Relaxed crystal structures

Hf4ZrN5 (R-3m), relaxed in r2SCAN:
{"group": "R-3m", "cell": {"a": 3.181, "c": 40.607}, "sites": [["Zr", "3a", 0, 0, 0], ["Hf", "6c", 0, 0, 0.2686], ["Hf", "6c", 0, 0, 0.1979], ["N", "6c", 0, 0, 0.3676], ["N", "6c", 0, 0, 0.0999], ["N", "3b", 0, 0, 0.5]]}

Hf4ZrN5 (R-3m), relaxed in r2SCAN:
{"group": "R-3m", "cell": {"a": 3.184, "c": 40.002}, "sites": [["Zr", "3b", 0, 0, 0.5], ["Hf", "6c", 0, 0, 0.3666], ["Hf", "6c", 0, 0, 0.0996], ["N", "3a", 0, 0, 0], ["N", "6c", 0, 0, 0.2689], ["N", "6c", 0, 0, 0.1996]]}
